Relaxed point defects in InS (Pnnm)

Each is one defect in a periodic cell, named by the atoms that it adds and removes. Nearby atoms may have rearranged, and its site needn't be the most stable one. Unless it was free, the lattice is the bulk crystal's, which may come from another functional.

Ti in place of one In atom (In23S24Ti, charge +1), loosely relaxed in r2SCAN:
48
Lattice="9.4055 0 3.9639 4.7028 10.6583 0 0 0 11.8917" pbc="T T T"
S 1.822 1.715 1.821
In 2.966 4.042 1.96
In 6.426 6.679 1.961
S 7.287 9.024 1.99
S 9.091 3.839 3.934
In 13.572 9.56 3.945
In 5.369 1.212 3.987
Ti 9.823 1.664 3.979
S 4.42 3.537 3.953
S 4.917 6.977 3.98
S 9.629 6.982 3.987
In 8.852 9.365 3.973
S 7.001 1.671 5.913
S 11.946 8.959 5.924
S 2.058 1.635 5.977
In 2.892 3.99 5.967
In 7.59 4.124 6.017
In 6.456 6.648 5.97
In 11.194 6.579 5.953
S 7.282 8.995 5.954
In 5.406 1.189 7.932
S 4.459 3.529 7.945
S 9.195 3.673 7.931
S 9.65 6.942 7.948
In 8.891 9.33 7.914
In 13.457 9.325 7.915
In 9.804 1.241 8.017
S 4.919 6.972 7.964
S 6.959 1.674 9.926
In 7.646 4.119 9.912
In 11.185 6.546 9.944
S 11.922 8.945 9.918
S 7.33 9 9.895
In 3.002 4.039 9.951
In 6.477 6.644 9.95
S 1.851 1.692 10.125
In 5.445 1.174 11.935
In 9.816 1.241 11.867
S 4.539 3.544 11.916
S 9.188 3.669 11.89
S 9.62 6.946 11.923
S 4.907 7.09 11.89
In 8.863 9.346 11.908
In 13.465 9.321 11.917
In 7.536 4.142 13.77
In 11.185 6.574 13.903
S 11.916 8.962 13.878
S 7.024 1.674 13.965

Ti in place of one In atom (In23S24Ti, charge -1, atomic moments summing to 1.5 μB), loosely relaxed in r2SCAN:
48
Lattice="9.4055 0 3.9639 4.7028 10.6583 0 0 0 11.8917" pbc="T T T"
S 2.073 1.686 1.967
In 2.949 4.025 1.986
In 6.432 6.619 1.95
S 7.294 8.981 1.985
S 9.135 3.724 3.943
In 8.89 9.362 3.946
In 0.574 1.238 3.958
In 5.357 1.24 3.977
Ti 10.051 1.513 3.969
S 4.51 3.621 3.962
S 4.932 7.021 3.98
S 9.647 6.974 3.981
In 2.943 4.038 5.935
In 7.635 4.091 5.943
S 7.303 8.99 5.924
S 11.929 8.954 5.924
S 2.137 1.669 5.953
S 6.914 1.668 5.953
In 6.477 6.625 5.964
In 11.218 6.577 5.957
In 0.574 1.246 7.943
In 5.301 1.258 7.909
S 9.166 3.635 7.927
S 4.502 3.651 7.911
S 4.916 7.028 7.936
S 9.621 6.953 7.934
In 8.868 9.351 7.916
In 13.459 9.386 7.889
S 2.091 1.68 9.935
S 6.837 1.664 9.914
In 2.928 4.036 9.884
In 7.608 4.064 9.896
In 6.438 6.599 9.938
In 11.158 6.563 9.915
S 7.304 8.958 9.894
S 11.925 8.958 9.894
In 5.3 1.257 11.916
S 4.489 3.637 11.869
S 9.168 3.639 11.864
S 4.889 7.035 11.889
S 9.595 6.959 11.884
In 8.844 9.368 11.895
In 13.445 9.396 11.916
In 4.242 9.564 11.877
In 7.619 4.099 13.844
S 6.895 1.678 13.886
In 11.184 6.584 13.867
S 11.904 8.96 13.859

Ti in place of one In atom (In23S24Ti, charge -3), loosely relaxed in r2SCAN:
48
Lattice="9.4055 0 3.9639 4.7028 10.6583 0 0 0 11.8917" pbc="T T T"
S 2.092 1.673 2.008
In 2.945 4.083 2.042
S 7.28 8.976 2.037
In 6.439 6.598 2.079
S 9.443 3.818 3.779
S 4.446 3.637 4.025
S 9.567 7.046 4.035
In 8.877 9.498 4.04
S 4.947 7.003 4.071
Ti 10.021 1.595 4.168
In 5.52 1.317 4.55
S 8.114 1.241 5.33
In 7.461 3.873 5.622
S 12.025 8.915 5.912
S 2.012 1.712 5.976
In 2.861 4.076 5.956
In 11.139 6.611 6.003
S 7.233 9.085 5.987
In 6.637 6.615 6.129
In 5.245 1.316 7.502
S 9.055 3.67 7.822
In 9.793 1.288 7.935
In 13.493 9.337 7.917
S 4.32 3.664 7.98
S 9.565 6.998 7.974
S 4.834 7.062 8.009
In 8.801 9.449 8.03
S 6.74 1.651 9.773
In 7.535 4.018 9.794
In 2.757 3.992 9.95
In 11.111 6.591 9.935
S 11.889 8.975 9.91
S 1.925 1.609 10.012
In 6.348 6.519 9.975
S 7.223 8.872 9.98
S 9.083 3.655 11.819
In 4.418 9.505 11.755
In 5.33 1.25 11.893
In 9.86 1.261 11.917
S 4.397 3.597 11.873
In 8.795 9.38 11.922
In 13.379 9.396 11.943
S 4.88 6.942 11.982
S 9.602 6.984 11.952
In 7.625 4.061 13.871
S 11.862 9.001 13.932
S 6.764 1.72 13.959
In 11.159 6.608 13.96

Ti in place of one In atom (In23S24Ti, charge -2, atomic moments summing to 0.8 μB), loosely relaxed in r2SCAN:
48
Lattice="9.4055 0 3.9639 4.7028 10.6583 0 0 0 11.8917" pbc="T T T"
S 2.091 1.713 2.003
In 3.033 4.092 2.043
In 6.445 6.589 1.994
S 7.261 8.967 2.008
S 9.403 3.914 3.815
S 4.904 6.978 3.994
S 9.613 7.036 4.022
In 8.842 9.438 3.997
S 4.508 3.625 4.064
Ti 9.948 1.643 4.198
In 5.416 1.246 4.507
S 7.898 1.551 5.425
In 7.786 4.076 5.827
S 11.969 8.969 5.94
S 2.048 1.661 6.001
In 2.878 4.044 5.982
In 6.482 6.578 5.982
In 11.183 6.616 5.996
S 7.231 8.958 5.968
In 5.178 1.266 7.468
S 4.876 6.984 7.948
In 13.477 9.35 7.924
In 9.846 1.269 7.952
S 4.349 3.636 7.989
S 9.195 3.694 7.959
S 9.559 6.954 7.95
In 8.797 9.384 8.024
S 6.749 1.632 9.74
In 7.508 4 9.846
In 2.788 4.004 9.942
In 11.093 6.553 9.931
S 11.897 8.939 9.9
In 6.359 6.53 9.976
S 7.175 8.899 9.96
S 1.866 1.657 10.075
S 9.085 3.626 11.822
In 4.321 9.55 11.845
In 5.358 1.237 11.878
In 9.874 1.237 11.94
S 4.436 3.593 11.863
S 9.582 6.988 11.934
In 13.43 9.349 11.904
In 8.778 9.389 11.892
S 4.848 6.985 11.955
In 7.616 4.044 13.853
In 11.177 6.608 13.924
S 11.921 8.988 13.893
S 6.768 1.699 13.972

Ti in place of one In atom (In23S24Ti, atomic moments summing to 0.8 μB), loosely relaxed in r2SCAN:
48
Lattice="9.4055 0 3.9639 4.7028 10.6583 0 0 0 11.8917" pbc="T T T"
S 1.941 1.684 1.911
In 2.958 4.021 1.974
In 6.425 6.656 1.962
S 7.301 9.002 1.993
S 9.093 3.824 3.931
In 5.382 1.221 3.988
Ti 9.872 1.645 4.043
S 4.456 3.564 3.967
S 4.912 7 3.982
S 9.621 6.983 3.989
In 8.874 9.369 3.966
S 11.925 8.939 5.928
S 7.297 8.992 5.945
S 2.076 1.635 5.976
S 6.966 1.669 5.954
In 2.901 3.995 5.958
In 7.586 4.117 5.985
In 6.454 6.647 5.966
In 11.194 6.56 5.953
In 5.369 1.212 7.938
S 4.472 3.574 7.928
S 9.169 3.671 7.926
S 9.633 6.947 7.939
In 8.887 9.344 7.916
In 13.437 9.356 7.908
In 9.862 1.251 7.979
S 4.915 7.004 7.957
S 6.923 1.671 9.928
In 2.965 4.005 9.933
In 7.616 4.104 9.901
In 11.157 6.537 9.938
S 11.898 8.938 9.906
S 7.326 8.996 9.895
In 6.459 6.638 9.954
S 1.872 1.728 10.085
In 5.399 1.2 11.935
In 9.887 1.242 11.915
S 4.529 3.572 11.911
S 9.174 3.663 11.868
S 9.616 6.945 11.927
S 4.893 7.051 11.898
In 8.865 9.353 11.905
In 13.437 9.358 11.913
In 7.57 4.135 13.781
S 6.983 1.678 13.929
In 11.193 6.55 13.907
S 11.901 8.942 13.87
In 13.61 9.552 15.828

Ti in place of one In atom (In23S24Ti, charge +2, atomic moments summing to 0.6 μB), relaxed in r2SCAN:
48
Lattice="9.4055 0 3.9639 4.7028 10.6583 0 0 0 11.8917" pbc="T T T"
S 1.608 1.749 1.747
In 2.923 3.993 1.955
In 6.469 6.702 1.999
S 7.267 9.071 1.983
S 4.411 3.545 3.939
S 9.131 4.001 3.929
In 5.374 1.237 3.993
Ti 9.531 1.794 3.97
S 4.917 6.978 3.976
S 9.631 7.048 3.981
In 13.437 9.287 3.952
In 8.817 9.415 3.974
S 7.099 1.685 5.848
S 2.066 1.639 5.97
In 2.901 3.993 5.974
In 7.607 4.163 6.029
In 11.163 6.548 5.953
In 6.447 6.664 5.967
S 7.269 9.016 5.957
S 11.927 8.964 5.963
In 5.469 1.179 7.929
S 9.213 3.711 7.93
S 9.655 6.96 7.95
In 8.894 9.348 7.898
In 13.491 9.339 7.944
In 9.787 1.272 8.032
S 4.469 3.504 7.954
S 4.923 6.971 7.97
S 7.015 1.692 9.924
In 7.678 4.148 9.905
In 11.199 6.549 9.95
In 6.535 6.673 9.913
S 11.922 8.952 9.912
S 7.341 9.055 9.901
In 3.006 3.974 9.972
S 1.653 1.716 10.199
In 9.822 1.261 11.849
In 5.527 1.145 11.942
S 4.539 3.485 11.949
S 9.209 3.696 11.881
S 4.952 6.975 11.885
S 9.639 6.962 11.939
In 13.511 9.332 11.875
In 8.869 9.357 11.921
In 7.55 4.163 13.741
S 11.929 8.949 13.843
In 11.178 6.524 13.915
S 7.123 1.685 14.036
